Relaxed structures: P4/nmm LaSF(101) on P4mm BaTiO3(100)

1 cell of LaSF(101) on 2 of BaTiO3(100), with [010] along [001]; the film is strained by +0.0% and −0.9% in the plane and +0.5% along its normal. The learned potential PET-MAD placed the film on the substrate, for up to three pairs of terminations. DFT then relaxed up to 6 Å on each side of the interface, with the rest of the substrate held and the rest of the film rigid, and the same atoms of each slab alone.

The interface (10 Ba, 12 F, 12 La, 30 O, 12 S and 10 Ti atoms), relaxed in r2SCAN+rVV10:
86
Lattice="0 4.0379 0 -7.9523 0 0 0 0 53.76" pbc="T T F"
O -5.971 1.968 7.007
O -1.995 1.968 7.007
Ba -7.943 0.02 7.052
Ba -3.966 0.02 7.052
O -3.985 1.98 8.917
O -0.009 1.98 8.917
Ti -5.949 2.074 8.9
Ti -1.972 2.074 8.9
O -5.966 3.969 8.91
O -1.99 3.969 8.91
O -5.966 1.972 10.947
O -1.99 1.972 10.947
Ba -7.949 0.014 10.957
Ba -3.973 0.014 10.957
O -3.976 1.974 12.917
O 0 1.974 12.917
Ti -5.964 2.087 12.917
Ti -1.988 2.087 12.917
O -5.964 3.953 12.917
O -1.988 3.953 12.917
Ba -3.976 0.013 14.905
Ba 0 0.013 14.905
O -5.964 1.974 14.905
O -1.988 1.974 14.905
O -3.976 1.974 16.894
O 0 1.974 16.894
Ti -5.964 2.087 16.894
Ti -1.988 2.087 16.894
O -5.964 3.953 16.894
O -1.988 3.953 16.894
Ba -3.976 0.013 18.882
Ba 0 0.013 18.882
O -5.964 1.974 18.882
O -1.988 1.974 18.882
O -0.02 1.969 20.844
Ti -5.925 2.103 20.849
O -4.033 1.975 20.896
Ti -1.908 2.094 20.873
O -5.986 3.945 20.875
O -1.988 3.94 20.859
O -1.915 1.944 22.82
Ba -7.916 0.019 22.936
Ba -3.948 0.017 22.86
O -6.1 1.983 22.898
O -4.053 1.981 24.632
O -1.994 3.909 24.7
Ti -5.835 2.102 24.785
Ti -1.916 2.138 24.78
O -5.933 3.917 24.963
O -0.082 1.949 25.262
F -5.702 1.867 26.892
S -2.598 1.824 27.013
La -4.307 3.856 27.77
La -0.055 1.838 27.867
F -6.731 3.862 28.431
S -1.714 3.856 29.357
S -4.66 1.836 29.936
F -7.633 1.837 30.501
La -6.325 3.853 31.316
La -2.094 1.839 31.445
F -0.732 3.858 32.26
S -3.814 3.866 32.802
S -6.613 1.82 33.475
F -1.744 1.835 34.02
La -0.363 3.828 34.811
La -4.127 1.858 34.974
F -2.747 3.858 35.767
S -5.829 3.866 36.31
S -0.676 1.82 36.983
F -3.759 1.835 37.528
La -2.378 3.828 38.319
La -6.142 1.858 38.482
F -4.762 3.858 39.275
S -7.844 3.866 39.818
S -2.691 1.82 40.491
F -5.775 1.835 41.036
La -4.363 3.85 41.823
La -0.218 1.834 42.011
F -6.751 3.852 42.782
S -1.853 3.853 43.362
S -4.67 1.833 43.957
F -7.657 1.83 44.714
La -6.322 3.853 45.268
La -2.261 1.841 45.624
F -0.584 3.845 46.299
S -3.947 3.86 46.762

The strained slab of P4/nmm LaSF(101) alone (12 F, 12 La and 12 S atoms), relaxed in r2SCAN+rVV10:
36
Lattice="0 4.0379 0 -7.9523 0 0 0 0 33.6" pbc="T T F"
S -2.5 1.833 6.704
F -5.849 1.828 7.144
La -4.175 3.853 7.834
La -0.113 1.831 8.185
F -6.748 3.849 8.721
S -1.768 3.852 9.495
S -4.607 1.831 10.086
F -7.657 1.831 10.666
La -6.264 3.848 11.44
La -2.092 1.835 11.636
F -0.7 3.853 12.413
S -3.781 3.861 12.955
S -6.58 1.816 13.628
F -1.712 1.831 14.173
La -0.33 3.823 14.964
La -4.095 1.853 15.127
F -2.715 3.853 15.921
S -5.796 3.861 16.463
S -0.643 1.816 17.136
F -3.727 1.831 17.681
La -2.345 3.823 18.472
La -6.11 1.853 18.635
F -4.73 3.853 19.428
S -7.811 3.861 19.971
S -2.658 1.816 20.644
F -5.742 1.831 21.189
La -4.33 3.846 21.976
La -0.186 1.83 22.164
F -6.718 3.848 22.935
S -1.821 3.849 23.515
S -4.637 1.829 24.11
F -7.625 1.825 24.867
La -6.29 3.848 25.421
La -2.229 1.836 25.778
F -0.552 3.841 26.452
S -3.915 3.855 26.915

The interface (10 Ba, 12 F, 12 La, 30 O, 12 S and 10 Ti atoms), relaxed in r2SCAN+rVV10:
86
Lattice="0 4.0379 0 -7.9523 0 0 0 0 56" pbc="T T F"
O -7.856 1.929 7.481
O -3.88 1.929 7.481
O -5.917 3.887 7.503
O -1.941 3.887 7.503
Ti -6.04 2.096 7.614
Ti -2.064 2.096 7.614
Ba -3.995 0.009 9.414
Ba -0.019 0.009 9.414
O -5.942 1.966 9.494
O -1.966 1.966 9.494
O -7.904 1.962 11.481
O -3.928 1.962 11.481
Ti -6.033 2.101 11.499
Ti -2.057 2.101 11.499
O -5.945 3.935 11.484
O -1.969 3.935 11.484
Ba -3.976 0.013 13.467
Ba 0 0.013 13.467
O -5.964 1.974 13.467
O -1.988 1.974 13.467
O -3.976 1.974 15.455
O 0 1.974 15.455
Ti -5.964 2.087 15.455
Ti -1.988 2.087 15.455
O -5.964 3.953 15.455
O -1.988 3.953 15.455
Ba -3.976 0.013 17.443
Ba 0 0.013 17.443
O -5.964 1.974 17.443
O -1.988 1.974 17.443
O -3.976 1.974 19.431
O 0 1.974 19.431
Ti -5.964 2.087 19.431
Ti -1.988 2.087 19.431
O -5.964 3.953 19.431
O -1.988 3.953 19.431
Ba -3.973 0.013 21.401
Ba 0 0.013 21.398
O -5.964 1.979 21.402
O -1.991 1.978 21.402
O -3.98 1.995 23.432
O -0.001 1.988 23.414
O -5.976 3.981 23.429
O -1.97 3.976 23.43
Ti -5.969 2.077 23.454
Ti -1.968 2.078 23.459
Ba -7.935 0.021 25.33
Ba -3.974 0.016 25.265
O -6.013 1.992 25.358
O -1.957 1.984 25.361
S -4.472 0.089 28.321
F -7.828 0.083 28.492
La -6.178 2.108 29.286
La -2.057 0.093 29.684
F -0.751 2.111 30.145
S -3.739 2.113 30.982
S -6.618 0.093 31.53
F -1.685 0.094 32.15
La -0.304 2.111 32.935
La -4.093 0.098 33.108
F -2.705 2.117 33.888
S -5.787 2.125 34.43
S -0.633 0.079 35.103
F -3.717 0.094 35.648
La -2.335 2.087 36.439
La -6.1 0.117 36.602
F -4.72 2.117 37.396
S -7.802 2.125 37.938
S -2.648 0.079 38.611
F -5.732 0.094 39.156
La -4.35 2.087 39.947
La -0.163 0.117 40.11
F -6.735 2.117 40.903
S -1.864 2.125 41.446
S -4.663 0.079 42.119
F -7.747 0.094 42.664
La -6.335 2.109 43.451
La -2.191 0.093 43.639
F -0.771 2.111 44.41
S -3.826 2.112 44.99
S -6.643 0.092 45.585
F -1.677 0.089 46.342
La -0.342 2.112 46.896
La -4.234 0.1 47.253
F -2.557 2.104 47.927
S -5.92 2.119 48.39
